Relaxed structures from a DFT study of interstitial O near the interface of SiO2 on Si3N4

They can include metastable forms and reference structures, such as a clean host or a free molecule. Learned potentials proposed many of the starting structures, and made any amorphous part.

A periodic cell (H11N81O76Si97), relaxed in r2SCAN:
265
Lattice="11.3 0 0 0 11.3 0 0.0291 0.0511 25.4063" pbc="T T T"
O 6.296 10.147 0.108
Si 6.861 8.623 0.21
N 1.79 6.478 0.319
Si 3.207 9.749 0.285
O 10.491 10.592 0.324
O 8.993 5.903 0.366
N 10.713 7.874 0.41
Si 9.639 2.257 0.683
O 4.973 5.938 0.789
N 4.182 8.379 0.784
O 11.096 2.949 0.921
N 1.671 9.281 0.859
Si 1.16 2.012 1.062
Si 6.109 4.82 1.087
N 3.779 11.161 1.067
N 8.313 3.109 1.279
Si 3.476 3.834 1.315
Si 5.514 10.925 1.256
Si 10.011 6.626 1.395
N 6.274 1.052 1.597
O 2.561 2.543 1.677
N 5.085 3.526 1.72
N 9.268 0.88 1.834
N 6.627 7.971 1.801
Si 1.53 6.144 1.943
Si 10.619 11.131 1.885
N 11.208 5.519 1.983
Si 7.78 1.609 2.066
N 0.677 0.886 2.222
N 2.716 4.974 2.318
Si 5.031 8.426 2.346
N 7.107 5.298 2.426
Si 1.31 9.204 2.56
Si 5.525 2.168 2.71
Si 8.041 3.908 2.787
N 5.212 10.065 2.773
Si 7.402 6.945 2.934
N 9.158 7.127 2.883
H 10.277 9.052 2.932
N 10.986 9.775 2.853
Si 3.764 11.03 2.864
N 1.487 7.555 3.051
N 7.08 2.561 3.401
Si 10.988 4.631 3.439
H 3.643 6.887 3.46
N 2.392 10.195 3.495
N 4.316 1.274 3.613
N 0.886 3.443 3.734
N 9.498 3.865 3.72
N 4.415 7.501 3.671
Si 0.715 1.712 3.828
Si 2.392 4.258 3.837
H 9.727 1.871 4.091
N 10.476 1.303 4.454
Si 9.673 6.742 4.521
N 11.176 6.015 4.624
N 6.845 7.407 4.564
N 2.434 5.688 4.712
Si 1.359 6.938 4.703
N 1.973 1.16 4.893
N 3.45 3.541 4.976
Si 3.541 1.876 5.084
N 8.456 5.576 5.105
Si 5.263 7.232 5.14
Si 1.911 10.733 5.083
H 7.441 2.462 5.199
Si 9.046 4.038 5.441
N 0.35 10.429 5.671
Si 10.306 0.331 5.787
N 9.289 7.804 5.836
N 8.098 2.716 5.948
Si 3.33 5.01 5.939
Si 7.806 6.871 5.909
N 4.89 5.687 6.001
N 1.87 7.728 6.185
N 3.102 10.167 6.215
N 8.948 10.701 6.28
H 10.869 5.019 6.354
H 5.593 10.684 6.397
N 5.092 8.298 6.538
N 4.221 1.543 6.645
N 10.194 4.315 6.635
Si 3.378 8.547 6.768
Si 9.326 9.102 6.893
Si 4.322 11.144 6.944
N 10.766 0.87 7.321
N 2.294 5.201 7.345
Si 5.819 5.296 7.413
N 7.029 6.581 7.387
Si 0.393 10.662 7.377
Si 7.503 2.505 7.54
N 6.098 3.569 7.618
Si 1.844 6.825 7.721
Si 6.361 8.166 7.844
N 7.736 9.184 7.76
Si 8.028 10.921 7.763
N 6.837 0.886 7.901
Si 4.709 2.57 8.034
N 10.792 9.312 7.955
N 1.665 0.231 8.151
Si 10.274 3.814 8.228
N 0.604 3.175 8.251
N 3.186 7.724 8.297
Si 0.56 1.514 8.42
N 8.952 2.735 8.509
Si 1.977 4.081 8.589
N 4.256 10.865 8.677
N 3.284 3.094 8.806
N 4.925 5.575 8.827
N 0.612 6.985 8.937
Si 5.703 0.397 9.214
N 8.912 11.214 9.212
Si 0.275 8.639 9.308
Si 4.323 7.058 9.409
Si 2.64 10.993 9.434
N 5.645 8.188 9.452
Si 9.443 1.51 9.62
N 10.242 4.881 9.568
H 5.294 5.023 9.595
N 5.14 1.894 9.657
N 1.738 9.576 9.877
N 11.132 1.313 10
N 1.726 4.84 10.124
H 9.372 4.907 10.081
Si 0.265 5.763 10.184
Si 3.616 2.338 10.35
N 6.502 10.697 10.303
N 2.47 1.037 10.669
Si 8.088 11.227 10.703
Si 5.896 9.184 10.835
N 10.938 8.732 10.898
N 8.494 1.626 11.029
N 3.867 6.551 10.989
H 8.808 7.126 11.075
Si 2.955 5.07 11.285
Si 0.706 0.91 11.404
Si 1.211 9.249 11.475
N 3.824 3.578 11.566
N 11.179 6.285 11.814
Si 10.005 7.595 11.784
O 7.063 8.79 11.935
N 4.483 9.229 11.887
Si 3.795 7.678 12.282
N 0.992 10.713 12.295
N 8.745 10.79 12.253
N 2.065 8.038 12.41
Si 9.146 1.202 12.538
N 10.855 1.657 12.665
O 5.929 4.852 12.672
O 2.228 5.416 12.698
Si 1.173 6.619 12.905
Si 4.824 3.673 12.99
Si 7.467 9.979 13.017
N 6.113 11.106 13.042
Si 4.633 10.275 13.31
N 9.699 8.226 13.355
O 5.535 2.344 13.516
H 10.257 9.058 13.523
O 3.278 11.135 13.571
O 8.11 1.633 13.743
N 4.737 7.06 13.668
Si 6.141 6.017 13.793
Si 1.715 10.739 13.842
O 7.558 6.837 13.855
Si 6.549 1.183 13.971
Si 0.201 1.906 14.22
O 3.87 4.261 14.237
O 1.375 3.023 14.348
O 0.85 6.838 14.489
Si 8.486 8.003 14.546
O 0.909 0.526 14.688
O 1.502 9.403 14.703
N 7.619 9.495 14.672
N 4.886 9.529 14.866
O 6.299 5.16 15.179
Si 4.557 7.89 15.178
O 10.374 2.235 15.32
O 3.805 3.412 15.421
Si 1.548 7.969 15.437
O 6.358 0.559 15.477
Si 6.29 10.207 15.63
O 3.083 7.59 15.749
Si 2.204 3.151 15.752
O 9.118 7.744 16.01
O 5.645 7.351 16.274
O 2.288 1.712 16.5
Si 6.308 5.895 16.616
O 1.425 4.255 16.674
Si 10.208 1.94 16.899
O 10.41 5.685 16.875
O 0.842 8.102 16.877
O 8.683 1.512 17.133
O 6.131 9.94 17.233
O 7.761 6.035 17.322
Si 9.234 6.722 17.259
O 11.258 0.836 17.426
Si 1.558 0.742 17.593
Si 0.092 4.601 17.557
O 5.387 5.026 17.581
O 1.901 10.446 17.579
O 10.507 3.271 17.749
Si 1.158 9.101 18.124
O 4.515 2.748 18.368
Si 7.892 1.759 18.515
O 7.15 3.195 18.501
Si 5.675 3.856 18.642
Si 5.784 10.722 18.618
O 6.78 0.655 18.722
O 9.576 7.403 18.705
O 11.019 9.564 18.703
O 4.325 0.107 18.76
O 2.15 1.397 18.96
O 0.473 5.142 19.015
Si 3.751 1.566 19.186
O 2.014 8.275 19.238
Si 9.908 8.756 19.554
O 8.965 1.518 19.695
O 8.511 9.533 19.753
O 5.985 9.788 19.934
O 5.663 4.607 20.069
O 3.805 6.522 20.232
Si 2.478 7.412 20.54
Si 0.715 4.942 20.595
O 3.948 2.064 20.711
O 1.842 3.782 20.733
Si 7.332 9.803 20.845
Si 4.829 5.565 21.063
O 1.315 6.388 21.066
O 10.551 8.693 21.057
Si 8.925 0.963 21.215
O 10.636 4.501 21.371
Si 3.138 3.203 21.523
O 7.632 11.287 21.48
O 10.211 11.33 21.528
O 2.889 8.448 21.727
O 4.015 4.492 21.975
O 5.815 6.466 21.951
O 7.259 8.668 21.998
O 8.938 2.352 22.056
Si 10.811 9.941 22.098
O 1.095 10.249 22.307
Si 10.015 3.486 22.509
O 2.647 2.423 22.824
Si 6.807 7.357 22.86
Si 2.171 9.219 22.943
O 11.263 2.615 23.035
O 8.094 6.452 23.274
O 10.118 9.491 23.483
Si 1.394 2.897 23.692
O 9.302 4.266 23.741
O 1.431 4.583 23.744
O 1.258 8.163 23.774
O 3.662 6.532 23.979
O 3.197 9.856 24.039
Si 8.319 5.341 24.449
N 6.099 7.768 24.368
Si 2.523 5.49 24.559
H 9.538 1.793 24.731
O 1.514 1.839 24.916
O 6.896 4.77 25.024
Si 4.684 7.166 25.111
Si 9.951 9.278 25.071
O 3.348 4.231 25.17
O 8.433 8.879 25.318
Si 1.069 8.001 25.366

A periodic cell (H11N81O76Si97), relaxed in r2SCAN:
265
Lattice="11.3 0 0 0 11.3 0 0.0291 0.0511 25.4063" pbc="T T T"
O 6.303 10.151 0.129
Si 6.87 8.629 0.233
N 1.797 6.475 0.329
Si 3.213 9.742 0.3
O 10.506 10.594 0.316
O 9.013 5.896 0.358
N 10.72 7.872 0.419
Si 9.637 2.261 0.676
O 4.993 5.934 0.784
N 4.187 8.375 0.805
O 11.09 2.955 0.926
N 1.675 9.275 0.868
Si 1.159 2.022 1.046
Si 6.128 4.813 1.074
N 3.779 11.157 1.081
N 8.307 3.107 1.276
Si 3.484 3.837 1.314
Si 5.513 10.922 1.273
Si 10.016 6.622 1.401
N 6.271 1.05 1.607
O 2.563 2.544 1.659
N 5.094 3.524 1.715
N 9.268 0.877 1.819
N 6.632 7.973 1.822
Si 10.626 11.133 1.878
N 11.214 5.515 1.991
Si 1.536 6.139 1.953
Si 7.78 1.606 2.065
N 0.683 0.89 2.209
N 2.726 4.97 2.329
N 7.116 5.294 2.422
Si 5.034 8.424 2.367
Si 1.31 9.198 2.568
Si 5.524 2.169 2.717
Si 8.044 3.904 2.788
N 5.211 10.064 2.792
Si 7.403 6.936 2.947
N 9.159 7.115 2.894
H 10.274 9.06 2.942
N 10.987 9.777 2.85
Si 3.762 11.029 2.879
N 1.488 7.549 3.066
N 7.083 2.559 3.402
Si 10.991 4.622 3.443
H 3.636 6.892 3.472
N 2.39 10.189 3.505
N 4.314 1.276 3.627
N 0.89 3.433 3.735
N 9.5 3.854 3.721
N 4.415 7.494 3.687
Si 0.718 1.702 3.824
Si 2.396 4.25 3.845
H 9.726 1.846 4.077
N 10.476 1.283 4.445
Si 9.67 6.726 4.534
N 11.175 6.003 4.632
N 6.84 7.385 4.582
N 2.431 5.676 4.73
Si 1.356 6.927 4.718
N 1.967 1.146 4.902
N 3.447 3.53 4.99
Si 3.535 1.867 5.105
N 8.455 5.556 5.119
Si 1.905 10.719 5.093
H 7.415 2.468 5.197
Si 5.257 7.215 5.159
Si 9.044 4.017 5.442
N 0.342 10.404 5.672
Si 10.3 0.307 5.777
Si 7.801 6.846 5.927
N 9.283 7.78 5.854
N 8.07 2.712 5.95
Si 3.322 4.994 5.96
N 4.881 5.673 6.028
N 1.868 7.707 6.207
N 3.09 10.151 6.231
H 10.899 4.964 6.329
N 8.938 10.68 6.271
H 5.567 10.679 6.426
N 10.214 4.275 6.62
N 5.081 8.282 6.557
N 4.189 1.539 6.685
Si 3.37 8.532 6.792
Si 9.315 9.084 6.904
Si 4.295 11.136 6.973
N 10.762 0.856 7.307
N 2.296 5.18 7.374
Si 5.801 5.28 7.446
N 7.019 6.558 7.407
Si 0.378 10.639 7.379
Si 7.484 2.497 7.544
N 6.078 3.553 7.657
Si 1.842 6.806 7.741
Si 7.998 10.903 7.742
N 7.714 9.166 7.752
N 6.814 0.877 7.916
Si 6.345 8.142 7.86
N 10.785 9.289 7.966
Si 4.695 2.552 8.091
N 1.648 0.198 8.161
Si 10.284 3.793 8.22
N 0.618 3.156 8.261
N 3.177 7.71 8.326
Si 0.553 1.493 8.413
N 8.949 2.726 8.487
Si 1.982 4.067 8.629
N 4.232 10.849 8.704
N 3.291 3.094 8.885
N 4.909 5.559 8.867
N 0.608 6.965 8.954
Si 5.685 0.374 9.239
N 8.909 11.178 9.171
Si 0.262 8.617 9.328
Si 4.302 7.039 9.454
N 5.635 8.155 9.476
Si 2.614 10.976 9.457
Si 9.418 1.482 9.576
N 10.25 4.857 9.564
H 5.286 5.002 9.627
N 5.119 1.861 9.717
N 1.715 9.562 9.921
N 11.101 1.291 9.975
H 9.384 4.86 10.084
N 1.732 4.829 10.165
Si 0.27 5.736 10.195
N 6.501 10.646 10.286
Si 3.59 2.308 10.425
N 2.424 1.013 10.679
Si 8.085 11.183 10.659
N 10.913 8.692 10.915
Si 5.902 9.146 10.853
N 8.422 1.596 10.955
N 3.84 6.547 11.05
H 8.812 7.04 11.014
Si 0.664 0.928 11.393
Si 2.949 5.036 11.355
Si 1.166 9.248 11.511
N 3.699 3.49 11.715
N 11.186 6.243 11.825
Si 9.981 7.522 11.762
O 7.091 8.764 11.937
N 4.495 9.216 11.925
N 8.802 10.774 12.195
Si 3.738 7.694 12.343
N 0.911 10.735 12.308
Si 9.105 1.206 12.449
N 2.007 8.054 12.49
N 10.767 1.715 12.569
O 2.247 5.409 12.783
Si 1.15 6.587 12.949
O 5.565 4.798 12.963
Si 7.558 9.957 12.997
N 6.232 11.108 13.001
Si 4.543 3.542 13.271
N 9.608 8.088 13.326
Si 4.757 10.307 13.288
O 3.554 0.156 13.475
O 5.509 2.297 13.578
O 8.133 1.67 13.683
H 10.317 8.733 13.668
N 4.585 7.101 13.786
O 7.382 6.802 13.946
Si 6.593 1.187 13.951
Si 5.936 6.019 13.955
Si 1.137 10.637 13.978
O 1.272 2.96 14.114
Si 11.292 1.992 14.152
O 2.733 10.629 14.373
O 0.801 6.728 14.54
Si 8.421 7.933 14.538
O 3.612 3.691 14.643
O 0.398 0.527 14.72
O 0.646 9.288 14.705
N 7.686 9.488 14.659
N 4.992 9.598 14.848
Si 4.44 8.046 15.227
O 10.284 2.528 15.286
Si 2.238 3.211 15.403
O 6.092 5.233 15.37
O 6.476 0.574 15.464
Si 1.289 7.99 15.452
O 2.886 8.023 15.631
Si 6.393 10.232 15.621
O 9.144 7.727 15.968
O 2.37 1.764 16.184
O 1.454 4.263 16.431
O 5.407 7.439 16.409
Si 10.235 2.066 16.844
Si 6.195 6.044 16.759
O 10.389 5.688 16.86
O 0.783 8.058 16.979
O 8.732 1.595 17.125
O 6.239 9.973 17.226
Si 1.637 0.83 17.343
O 0.032 0.962 17.262
Si 9.239 6.756 17.257
Si 0.184 4.636 17.438
O 7.702 6.201 17.352
O 1.883 10.497 17.427
O 10.6 3.331 17.762
O 5.382 5.158 17.796
Si 1.186 9.174 18.11
O 4.653 2.78 18.341
Si 7.954 1.813 18.517
O 7.249 3.276 18.547
Si 5.845 10.773 18.59
O 4.37 0.135 18.69
O 6.811 0.733 18.698
O 2.24 1.512 18.69
Si 5.762 3.905 18.728
O 9.632 7.46 18.68
O 11.066 9.653 18.732
O 0.649 5.184 18.876
Si 3.806 1.61 19.084
O 2.099 8.39 19.221
Si 9.95 8.807 19.549
O 9.031 1.503 19.676
O 8.541 9.561 19.758
O 6.022 9.849 19.916
O 5.724 4.571 20.195
O 3.845 6.545 20.222
Si 0.751 4.981 20.482
Si 2.52 7.458 20.5
O 3.9 2.075 20.632
O 1.838 3.796 20.679
Si 7.356 9.839 20.843
O 1.332 6.431 20.969
Si 4.835 5.579 21.095
O 10.58 8.72 21.056
Si 8.963 0.989 21.209
O 10.659 4.542 21.255
Si 3.12 3.213 21.477
O 7.661 11.323 21.476
O 10.236 0.055 21.565
O 2.906 8.453 21.731
O 8.958 2.405 22.003
O 3.972 4.51 21.966
O 5.8 6.494 21.99
O 7.247 8.704 21.994
Si 10.83 9.954 22.114
O 1.113 10.254 22.333
Si 10.038 3.55 22.429
O 2.637 2.429 22.781
Si 6.806 7.396 22.87
O 11.274 2.674 22.976
Si 2.187 9.213 22.953
O 8.103 6.502 23.276
O 10.124 9.48 23.486
Si 1.397 2.924 23.659
O 9.326 4.329 23.666
O 1.449 4.607 23.73
O 1.269 8.155 23.78
O 3.673 6.547 23.988
O 3.212 9.843 24.054
Si 8.337 5.366 24.424
N 6.106 7.79 24.384
Si 2.535 5.501 24.56
H 9.543 1.822 24.713
O 1.498 1.872 24.891
O 6.92 4.778 25.007
Si 4.696 7.173 25.123
Si 9.961 9.276 25.076
O 3.356 4.24 25.17
O 8.442 8.887 25.342
Si 1.075 7.996 25.372

A periodic cell (H11N81O76Si97, charge +2), relaxed in r2SCAN:
265
Lattice="11.3 0 0 0 11.3 0 0.0291 0.0511 25.4063" pbc="T T T"
O 6.307 10.138 0.111
Si 6.883 8.62 0.216
N 1.805 6.473 0.308
Si 3.216 9.734 0.272
O 10.515 10.595 0.31
O 8.981 5.908 0.394
N 10.729 7.873 0.415
Si 9.652 2.255 0.655
O 4.984 5.945 0.807
N 4.194 8.372 0.791
O 11.095 2.957 0.931
N 1.681 9.274 0.85
Si 1.163 2.021 1.049
Si 6.11 4.816 1.078
N 3.785 11.149 1.069
Si 5.52 10.921 1.243
N 8.315 3.093 1.255
Si 3.484 3.831 1.303
Si 10.025 6.628 1.389
N 6.271 1.046 1.589
O 2.56 2.547 1.681
N 5.091 3.523 1.724
N 9.28 0.876 1.836
N 6.643 7.977 1.826
Si 1.547 6.145 1.927
Si 10.633 11.126 1.861
Si 7.784 1.594 2.039
N 11.221 5.529 1.987
N 0.675 0.896 2.221
N 2.729 4.975 2.313
Si 5.035 8.414 2.342
N 7.109 5.282 2.435
Si 1.314 9.201 2.542
Si 5.53 2.164 2.701
Si 8.043 3.887 2.751
N 10.992 9.777 2.848
N 5.203 10.061 2.768
Si 7.416 6.923 2.919
N 9.164 7.098 2.919
H 10.282 9.054 2.908
Si 3.759 11.036 2.857
N 1.499 7.556 3.046
N 7.095 2.545 3.389
Si 10.992 4.645 3.429
H 3.671 6.867 3.457
N 2.389 10.197 3.487
N 4.312 1.273 3.603
N 0.881 3.455 3.741
N 9.484 3.901 3.706
N 4.437 7.487 3.681
Si 0.708 1.723 3.814
Si 2.395 4.26 3.822
H 9.687 1.622 3.889
N 10.464 1.339 4.463
N 11.189 6.017 4.646
Si 9.697 6.756 4.55
N 6.871 7.289 4.601
N 2.449 5.695 4.702
Si 1.372 6.945 4.686
N 1.956 1.163 4.891
N 3.44 3.536 4.979
Si 3.533 1.868 5.063
Si 5.26 7.18 5.149
Si 1.899 10.734 5.064
H 7.43 2.415 5.192
N 8.539 5.551 5.266
Si 9.063 3.941 5.406
N 0.337 10.419 5.659
Si 10.292 0.327 5.764
N 8.079 2.675 5.95
Si 3.313 4.999 5.934
N 9.279 7.815 5.862
N 4.874 5.677 6.033
Si 7.824 6.864 5.985
N 1.867 7.737 6.176
N 3.102 10.165 6.196
H 10.935 4.915 6.299
N 8.935 10.709 6.29
H 5.602 10.638 6.399
N 5.086 8.265 6.548
N 4.237 1.52 6.611
N 10.238 4.237 6.606
Si 3.361 8.553 6.758
Si 9.314 9.118 6.915
Si 4.329 11.128 6.926
N 10.758 0.886 7.288
N 2.254 5.215 7.318
N 7.013 6.582 7.44
Si 0.377 10.661 7.356
Si 7.476 2.499 7.543
Si 5.8 5.293 7.452
N 6.08 3.57 7.613
Si 1.82 6.84 7.704
N 7.723 9.192 7.777
Si 8.015 10.93 7.779
N 6.817 0.881 7.909
Si 6.357 8.171 7.896
Si 4.687 2.56 7.982
N 10.765 9.337 7.965
N 1.639 0.217 8.136
N 0.553 3.194 8.281
Si 10.223 3.832 8.255
N 3.178 7.724 8.296
Si 0.533 1.503 8.415
N 8.916 2.749 8.524
Si 1.955 4.116 8.568
N 3.227 3.079 8.706
N 4.24 10.839 8.658
N 4.892 5.575 8.859
N 0.575 6.998 8.899
Si 5.672 0.387 9.217
N 8.877 11.234 9.238
Si 0.247 8.644 9.309
Si 4.309 7.07 9.443
Si 2.617 10.953 9.408
N 5.623 8.207 9.488
N 5.074 1.886 9.6
N 10.197 4.934 9.552
H 5.252 5.013 9.624
Si 9.406 1.53 9.655
N 1.723 9.542 9.865
N 11.107 1.321 9.987
N 1.725 4.91 10.086
H 9.362 4.904 10.121
Si 3.513 2.263 10.216
Si 0.242 5.796 10.167
N 6.463 10.726 10.342
N 2.422 0.982 10.611
Si 8.055 11.24 10.748
N 10.925 8.716 10.9
Si 5.868 9.209 10.889
N 3.869 6.572 11.033
H 8.81 7.092 11.038
N 8.478 1.636 11.069
Si 2.925 5.118 11.305
Si 0.681 0.893 11.406
N 3.572 3.501 11.414
Si 1.2 9.233 11.485
N 11.191 6.274 11.806
Si 9.988 7.567 11.778
O 7.051 8.822 11.959
N 4.481 9.261 11.961
Si 3.785 7.711 12.346
N 0.996 10.707 12.284
N 8.73 10.788 12.28
N 2.046 8.019 12.407
Si 9.155 1.192 12.574
N 10.861 1.654 12.648
O 3.765 2.861 12.648
O 2.246 5.39 12.755
Si 1.168 6.603 12.936
O 5.493 4.716 13.04
Si 7.45 9.989 13.073
N 6.126 11.18 13.166
N 9.652 8.146 13.341
Si 4.647 10.324 13.409
H 10.244 8.93 13.598
O 3.266 11.147 13.609
O 8.186 1.609 13.819
O 7.473 6.734 13.805
N 4.667 7.1 13.755
Si 4.69 3.537 13.858
Si 6.013 6 13.914
Si 1.701 10.758 13.851
Si 6.673 1.142 14.235
Si 0.198 1.949 14.213
O 5.705 2.401 14.311
O 1.331 3.096 14.301
O 0.837 6.847 14.507
Si 8.429 7.889 14.512
O 0.911 0.567 14.673
O 1.46 9.406 14.671
N 7.586 9.38 14.677
N 4.88 9.566 14.959
O 3.674 3.851 15.088
O 10.366 2.288 15.295
O 6.226 5.199 15.32
Si 4.504 7.939 15.27
Si 1.499 8.002 15.467
O 6.604 0.397 15.674
Si 2.244 3.293 15.652
Si 6.347 10.086 15.749
O 3.029 7.638 15.819
O 9.088 7.657 15.958
O 5.603 7.389 16.347
O 2.391 1.831 16.38
O 1.468 4.346 16.633
Si 6.285 5.957 16.753
Si 10.256 1.984 16.883
O 10.411 5.697 16.896
O 0.78 8.183 16.887
O 8.744 1.545 17.151
O 0.051 0.891 17.324
Si 9.245 6.74 17.283
O 6.155 9.816 17.343
O 7.751 6.096 17.419
Si 1.653 0.822 17.471
O 1.954 10.504 17.5
Si 0.14 4.639 17.552
O 10.586 3.294 17.746
O 5.385 5.072 17.71
Si 1.188 9.191 18.115
O 4.606 2.74 18.368
Si 7.937 1.756 18.53
O 7.205 3.203 18.538
O 6.833 0.633 18.697
Si 5.732 3.858 18.711
O 9.628 7.493 18.675
O 11.068 9.671 18.731
Si 5.824 10.705 18.674
O 4.369 0.105 18.785
O 2.219 1.461 18.851
O 0.518 5.179 19.008
Si 3.803 1.579 19.172
O 2.055 8.33 19.204
Si 9.954 8.829 19.554
O 9.004 1.507 19.712
O 8.545 9.576 19.79
O 6.012 9.815 20.019
O 5.706 4.582 20.152
O 3.841 6.543 20.219
Si 2.512 7.446 20.504
Si 0.738 4.98 20.591
O 3.948 2.088 20.698
O 1.838 3.797 20.743
Si 7.374 9.832 20.897
O 1.35 6.426 21.046
Si 4.841 5.582 21.08
O 10.601 8.733 21.054
Si 8.953 0.99 21.242
O 10.658 4.551 21.381
Si 3.143 3.222 21.517
O 7.666 11.315 21.532
O 10.24 0.069 21.58
O 2.913 8.475 21.705
O 3.996 4.525 21.987
O 5.821 6.493 21.971
O 7.31 8.687 22.045
O 8.948 2.398 22.055
Si 10.84 9.967 22.108
O 1.119 10.277 22.345
Si 10.036 3.521 22.502
O 2.667 2.429 22.821
Si 6.833 7.366 22.865
Si 2.195 9.224 22.928
O 11.271 2.628 23.026
O 8.114 6.453 23.287
O 10.132 9.476 23.48
Si 1.405 2.898 23.672
O 1.442 4.584 23.747
O 9.338 4.276 23.771
O 1.283 8.159 23.762
O 3.685 6.536 23.98
O 3.228 9.841 24.038
N 6.128 7.759 24.389
Si 8.334 5.342 24.452
Si 2.543 5.488 24.539
H 9.562 1.767 24.714
O 1.517 1.846 24.911
O 6.907 4.769 25.031
Si 4.704 7.161 25.108
Si 9.968 9.277 25.06
O 3.373 4.236 25.165
Si 1.081 7.992 25.345
O 8.458 8.892 25.368
